Relaxed point defects in GaIn7Al8As16 (P-4)

Each is one defect in a periodic cell, named by the atoms that it adds and removes. Nearby atoms may have rearranged, and its site needn't be the most stable one. Unless it was free, the lattice is the bulk crystal's, which may come from another functional.

As in place of one Ga atom (Al64As129Ga7In56, charge +2), relaxed in r2SCAN:
256
Lattice="11.7217 11.7217 0 -11.7217 11.7217 0 0 0 23.3808" pbc="T T T"
Ga -5.86 5.86 0.014
Ga 0.004 5.884 -0.002
Al -2.926 8.797 0.004
Ga -5.838 11.718 0
Ga 0 11.721 -0.001
Ga 5.839 11.725 0
Al -2.925 14.646 -0.002
Al 2.926 14.646 0.004
Ga -0.004 17.559 -0.002
Al -8.764 8.767 0.056
Al 8.765 14.675 0.057
As -1.55 4.484 1.365
As 4.307 4.451 1.372
As -4.311 7.263 1.363
As 1.55 7.264 1.369
As -7.391 10.318 1.37
As -1.546 10.324 1.367
As 4.308 10.324 1.369
As 10.18 10.306 1.399
As -10.182 13.136 1.398
As -4.308 13.118 1.369
As 1.546 13.119 1.367
As 7.391 13.124 1.371
As -1.55 16.178 1.37
As 4.311 16.18 1.363
As -4.307 18.99 1.372
As 1.55 18.958 1.365
Al 2.929 5.866 2.845
Al -2.93 17.575 2.845
In -0.064 2.972 2.902
Al -2.94 5.875 2.862
In -5.846 8.778 2.874
In -0.002 8.797 2.858
In 5.848 8.793 2.851
Al -8.774 11.656 2.878
Al -2.925 11.718 2.852
Al 2.925 11.724 2.852
Al 8.773 11.786 2.879
In -5.849 14.649 2.851
In 0.001 14.645 2.858
In 5.845 14.665 2.874
Al 2.94 17.567 2.862
In 0.062 20.469 2.901
As -4.381 4.54 4.328
As 1.491 4.532 4.324
As -1.48 7.188 4.324
As 4.379 7.183 4.322
As -4.38 10.4 4.325
As 1.48 10.398 4.325
As 7.357 10.387 4.308
As -1.481 13.044 4.325
As 4.38 13.042 4.325
As -7.358 13.054 4.307
As -4.38 16.258 4.323
As 1.48 16.253 4.325
As -1.492 18.909 4.325
As 4.381 18.903 4.328
As -10.241 10.39 4.357
As 10.24 13.051 4.358
Al 0 -0.001 5.812
Al -5.861 5.861 5.791
Al -0.005 5.864 5.782
Al 5.86 5.86 5.778
In -2.931 8.792 5.828
In 2.93 8.794 5.821
In 8.789 8.792 5.838
Al -5.869 11.717 5.774
Al 0 11.721 5.782
Al 5.868 11.726 5.775
In -8.79 14.649 5.837
In -2.93 14.647 5.821
In 2.931 14.65 5.828
Al 0.004 17.578 5.783
In -2.946 2.95 5.852
In 2.945 20.492 5.852
As 1.306 1.459 7.282
As -1.299 4.408 7.278
As -4.557 7.32 7.273
As 1.305 7.319 7.266
As 7.161 7.316 7.272
As -7.163 10.266 7.275
As -1.303 10.262 7.268
As 4.566 10.263 7.261
As -4.566 13.178 7.261
As 1.302 13.18 7.269
As 7.162 13.176 7.276
As -7.162 16.126 7.271
As -1.306 16.123 7.267
As 4.557 16.122 7.272
As 1.298 19.034 7.278
As -1.307 21.982 7.282
In 2.929 5.863 8.746
Al -5.858 8.791 8.749
Al -0.001 8.792 8.744
Al 5.859 8.792 8.745
In -2.933 11.719 8.74
In 2.932 11.723 8.74
Al -5.859 14.651 8.744
Al 0.001 14.65 8.744
Al 5.858 14.652 8.75
In -2.93 17.579 8.747
Al -0.001 2.933 8.754
In -2.932 5.866 8.753
In -8.788 11.719 8.758
In 8.787 11.723 8.759
In 2.932 17.576 8.753
Al 0.001 20.509 8.754
As -1.467 1.623 10.221
As 1.468 4.241 10.218
As -7.326 7.481 10.217
As -1.465 7.485 10.218
As 4.393 7.483 10.217
As -4.392 10.1 10.216
As 1.469 10.101 10.212
As 7.323 10.098 10.219
As -7.323 13.344 10.218
As -1.469 13.34 10.212
As 4.392 13.342 10.216
As -4.393 15.958 10.217
As 1.465 15.957 10.218
As 7.326 15.961 10.217
As -1.468 19.2 10.218
As 1.467 21.819 10.221
In 0 -0.001 11.689
Al -2.933 2.933 11.693
Al 2.933 2.933 11.689
In -5.861 5.86 11.692
In 0.001 5.864 11.689
In 5.861 5.86 11.686
Al -8.789 8.788 11.693
Al -2.928 8.794 11.693
Al 2.928 8.793 11.69
Al 8.788 8.788 11.689
In -5.857 11.72 11.689
In 0.001 11.722 11.689
In 5.857 11.722 11.689
Al -2.928 14.649 11.69
Al 2.928 14.649 11.693
In -0.001 17.578 11.689
As -1.622 4.399 13.161
As 4.24 4.397 13.163
As -4.237 7.325 13.163
As 1.622 7.326 13.163
As -7.479 10.255 13.161
As -1.62 10.254 13.168
As 4.237 10.258 13.162
As 10.098 10.255 13.158
As -10.097 13.186 13.158
As -4.236 13.184 13.161
As 1.62 13.187 13.168
As 7.48 13.187 13.161
As -1.621 16.115 13.163
As 4.237 16.116 13.163
As -4.239 19.045 13.163
As 1.623 19.042 13.16
In 0.003 2.933 14.62
Al -2.928 5.863 14.637
Al 2.931 5.864 14.633
In -5.858 8.791 14.631
In 0.002 8.788 14.637
In 5.856 8.789 14.625
Al -8.788 11.722 14.628
Al -2.929 11.722 14.638
Al 2.931 11.721 14.639
Al 8.789 11.72 14.628
In -5.855 14.653 14.625
In -0.001 14.654 14.637
In 5.858 14.651 14.631
Al -2.93 17.579 14.633
Al 2.929 17.58 14.637
In -0.002 20.509 14.62
As -4.405 4.559 16.108
As 1.453 4.558 16.104
As -1.455 7.155 16.119
As 4.404 7.164 16.107
As -10.262 10.414 16.098
As -4.404 10.416 16.112
As 1.457 10.418 16.111
As 7.313 10.422 16.102
As -7.312 13.02 16.101
As -1.456 13.024 16.111
As 4.405 13.026 16.113
As 10.264 13.028 16.098
As -4.403 16.278 16.107
As 1.457 16.286 16.118
As -1.452 18.884 16.104
As 4.407 18.882 16.108
In -2.928 2.932 17.542
In 8.772 8.775 17.526
In -8.77 14.667 17.526
In -2.929 14.652 17.55
In 2.929 20.51 17.541
Al 0.001 -0.001 17.57
Al -5.86 5.86 17.603
Al 0.004 5.852 17.608
Al 5.861 5.861 17.591
In -2.926 8.791 17.557
In 2.93 8.79 17.55
Al -5.857 11.726 17.599
Al 0 11.721 17.6
Al 5.858 11.717 17.6
In 2.927 14.651 17.558
Al -0.003 17.59 17.608
As 1.331 1.483 19.021
As -1.329 21.959 19.022
As -1.332 4.36 19.074
As -4.537 7.343 19.058
As 1.321 7.344 19.055
As 7.182 7.342 19.052
As -7.188 10.227 19.055
As -1.323 10.239 19.055
As 4.533 10.24 19.056
As -4.532 13.202 19.055
As 1.323 13.203 19.055
As 7.189 13.214 19.057
As -7.181 16.1 19.052
As -1.32 16.098 19.055
As 4.539 16.099 19.057
As 1.334 19.081 19.074
Al 0.067 2.947 20.505
In -2.928 5.872 20.528
In 2.943 5.876 20.504
Al -5.854 8.79 20.538
Al 0.003 8.797 20.531
Al 5.847 8.781 20.521
In -2.924 11.722 20.521
In 2.925 11.719 20.522
In 8.75 11.657 20.477
In -8.748 11.784 20.477
Al -0.002 14.646 20.531
Al -5.846 14.662 20.521
Al 5.856 14.651 20.538
In -2.942 17.566 20.504
In 2.929 17.568 20.528
Al -0.065 20.496 20.506
As -1.418 1.541 21.982
As 1.406 4.332 22.01
As -7.271 7.412 22.008
As -1.4 7.413 22.012
As 4.456 7.409 22.017
As -4.456 10.172 22.011
As 1.4 10.175 22.013
As 7.24 10.171 22.015
As -7.239 13.271 22.015
As -1.4 13.267 22.013
As 4.456 13.27 22.011
As -4.456 16.033 22.017
As 1.4 16.029 22.013
As 7.272 16.03 22.009
As -1.405 19.111 22.01
As 1.42 21.901 21.982
Al 2.952 2.955 23.326
Al -2.953 20.486 23.326
As 0 -0.001 23.377
Ga 5.861 5.86 23.366
Al 2.925 8.796 23.378

Ga in place of one As atom (Al64As127Ga9In56, charge -2), relaxed in r2SCAN:
256
Lattice="11.7217 11.7217 0 -11.7217 11.7217 0 0 0 23.3808" pbc="T T T"
Al 2.908 2.917 0.013
Ga -0.017 5.838 0.003
Ga 5.858 5.867 0.017
Al 2.927 8.785 0.004
Al 8.788 8.797 0.015
Ga -5.892 11.726 0.001
Ga -0.006 11.723 0.002
Ga 5.869 11.724 0.005
Al -2.945 14.655 0.007
Al 2.929 14.659 0.004
Ga -0.001 17.597 0.007
Ga 0.07 0.07 0.093
As 4.311 4.483 1.345
As 10.15 10.324 1.346
Ga -10.077 13.086 1.337
As -1.556 4.462 1.39
As -4.307 7.252 1.368
As 1.544 7.252 1.365
As -7.403 10.31 1.39
As -1.557 10.325 1.37
As 4.311 10.322 1.368
As -4.326 13.123 1.371
As 1.546 13.123 1.37
As 7.417 13.122 1.369
As -1.558 16.191 1.368
As 4.309 16.191 1.372
As -4.311 18.984 1.365
As 1.545 18.994 1.375
In 0.11 2.839 2.724
Al -2.925 5.853 2.838
In -5.86 8.785 2.83
In -0.004 8.781 2.844
In -5.91 14.647 2.844
In -0.009 14.659 2.848
In 5.871 14.656 2.846
In -0.009 20.559 2.844
Al 2.918 5.841 2.859
In 5.863 8.789 2.856
Al -8.811 11.745 2.855
Al -2.945 11.726 2.852
Al 2.929 11.72 2.852
Al 8.81 11.72 2.86
Al -2.938 17.59 2.859
Al 2.926 17.595 2.854
As -4.38 4.539 4.331
As 1.437 4.549 4.321
As -1.482 7.181 4.329
As 4.377 7.183 4.323
As -4.389 10.397 4.33
As 1.471 10.397 4.324
As 7.33 10.405 4.328
As -1.483 13.048 4.326
As 4.382 13.048 4.324
As 10.247 13.069 4.317
As -4.399 16.254 4.317
As 1.471 16.263 4.327
As -1.473 18.914 4.322
As 4.384 18.907 4.334
As -10.231 10.381 4.358
As -7.319 13.023 4.361
In 2.912 2.942 5.769
Al 0.011 5.865 5.784
Al 5.854 5.86 5.781
In -2.932 8.792 5.808
In 2.926 8.785 5.813
In 8.79 8.797 5.809
Al -5.847 11.73 5.804
Al -0.004 11.723 5.781
Al 5.857 11.723 5.787
Al 11.706 11.727 5.76
In 8.797 14.629 5.804
In -2.944 14.658 5.81
In 2.929 14.656 5.81
Al -0.009 17.588 5.785
Al 5.86 17.58 5.779
In 2.914 20.501 5.83
As 1.298 1.466 7.258
As -1.308 4.4 7.267
As -4.56 7.322 7.274
As 1.297 7.334 7.286
As 7.16 7.325 7.271
As -7.162 10.254 7.278
As -1.305 10.262 7.276
As 4.549 10.26 7.274
As -4.543 13.186 7.295
As 1.301 13.185 7.272
As 7.151 13.186 7.282
As -7.173 16.115 7.264
As -1.309 16.119 7.272
As 4.555 16.12 7.276
As 1.296 19.025 7.295
As -1.305 21.983 7.272
Al -0.001 2.93 8.735
In -2.929 5.857 8.733
In 2.93 5.858 8.731
Al -5.862 8.792 8.749
Al 5.857 8.792 8.746
In -8.799 11.729 8.721
In 2.927 11.722 8.742
In 8.788 11.722 8.732
Al -5.867 14.659 8.744
Al -0.004 14.653 8.748
In -2.936 17.586 8.737
Al -0.007 20.513 8.746
Al -0.002 8.798 8.754
In -2.924 11.722 8.752
Al 5.856 14.651 8.751
In 2.929 17.575 8.75
As -1.471 1.623 10.214
As 1.465 4.24 10.215
As -7.33 7.482 10.223
As -1.472 7.481 10.221
As 4.388 7.482 10.217
As -4.394 10.1 10.225
As 1.464 10.105 10.226
As 7.325 10.103 10.219
As -7.335 13.343 10.215
As -1.465 13.346 10.228
As 4.388 13.344 10.224
As -4.397 15.965 10.22
As 1.464 15.957 10.227
As 7.327 15.963 10.22
As -1.474 19.205 10.222
As 1.467 21.826 10.213
In -0.002 0.003 11.683
Al -2.93 2.932 11.691
Al 2.926 2.93 11.69
In -5.86 5.862 11.69
In -0.002 5.858 11.687
In 5.855 5.863 11.689
Al -8.795 8.797 11.691
Al -2.934 8.788 11.695
Al 2.928 8.79 11.693
Al 8.788 8.795 11.693
In -5.868 11.724 11.687
In -0.002 11.722 11.696
In 5.86 11.723 11.69
Al -2.936 14.654 11.693
Al 2.929 14.653 11.696
In -0.003 17.586 11.69
As -1.622 4.395 13.168
As 4.235 4.395 13.164
As -4.244 7.326 13.168
As 1.617 7.325 13.165
As -7.486 10.259 13.167
As -1.626 10.255 13.165
As 4.237 10.257 13.163
As 10.1 10.26 13.164
As -10.105 13.188 13.165
As -4.246 13.188 13.165
As 1.62 13.187 13.161
As 7.481 13.189 13.165
As -1.625 16.119 13.163
As 4.24 16.12 13.165
As -4.244 19.051 13.161
As 1.619 19.052 13.165
In -0.001 2.93 14.647
Al -2.934 5.861 14.64
Al 2.925 5.858 14.641
In -5.865 8.792 14.642
In -0.005 8.79 14.64
In 5.859 8.793 14.638
Al -8.796 11.724 14.644
Al -2.936 11.72 14.638
Al 2.926 11.725 14.633
Al 8.792 11.726 14.641
In -5.869 14.652 14.644
In 0 14.651 14.63
In 5.861 14.656 14.641
Al -2.935 17.587 14.635
Al 2.93 17.587 14.639
In 0 20.518 14.643
As -4.404 4.559 16.112
As 1.458 4.556 16.118
As -1.466 7.167 16.11
As 4.399 7.167 16.106
As -10.265 10.421 16.117
As -4.405 10.417 16.111
As 1.455 10.425 16.102
As 7.318 10.419 16.108
As -7.327 13.027 16.117
As -1.457 13.025 16.099
As 4.393 13.028 16.103
As 10.26 13.026 16.118
As -4.404 16.282 16.105
As 1.457 16.274 16.099
As -1.464 18.888 16.106
As 4.398 18.889 16.114
Al 0 0.004 17.619
In -2.933 2.934 17.577
In 2.92 2.924 17.59
Al -5.864 5.864 17.605
Al -0.007 5.865 17.604
Al 5.856 5.862 17.601
In -8.789 8.799 17.579
In -2.937 8.79 17.573
In 2.927 8.801 17.557
In 8.793 8.798 17.572
Al -5.868 11.717 17.606
Al -0.003 11.725 17.6
Al 5.852 11.726 17.593
In -2.924 14.653 17.553
In 2.927 14.655 17.567
Al -0.002 17.574 17.588
As 1.317 7.36 19.036
As -4.523 13.202 19.032
As 7.165 13.202 19.042
As 1.319 19.044 19.035
As 1.317 1.478 19.08
As -1.326 4.387 19.057
As -4.542 7.34 19.062
As 7.18 7.343 19.052
As 4.534 10.247 19.051
As -7.194 10.255 19.069
As -1.329 10.251 19.055
As 1.319 13.203 19.059
As -7.183 16.109 19.056
As -1.327 16.107 19.052
As 4.529 16.108 19.056
As -1.327 21.964 19.063
In -2.932 5.86 20.542
In 2.912 5.872 20.523
Al -5.868 8.797 20.537
Al -0.008 8.793 20.529
Al 5.857 8.797 20.535
In -2.943 11.722 20.536
In 2.929 11.723 20.537
In 8.791 11.749 20.536
Al -5.845 14.644 20.515
Al -0.006 14.657 20.535
Al 5.858 14.656 20.53
In -2.934 17.587 20.538
In 2.927 17.594 20.536
Al 0.018 20.501 20.524
Al -0.017 2.934 20.56
In -8.807 11.719 20.588
As -1.416 1.541 22.015
As 1.404 4.338 21.994
As -7.266 7.414 22.019
As -1.401 7.416 22.014
As 4.459 7.412 22.007
As -4.469 10.177 22.02
As 1.394 10.173 22.014
As 7.261 10.176 22.007
As -7.235 13.295 21.989
As -1.408 13.274 22.015
As 4.459 13.274 22.016
As -4.466 16.038 22.01
As 1.395 16.038 22.016
As 7.251 16.031 22.015
As -1.403 19.136 22.01
As 1.37 21.868 22.01
Al -2.913 2.943 23.378
Ga -5.86 5.865 23.376
Al -8.799 8.813 23.378
Al -2.938 8.789 23.378
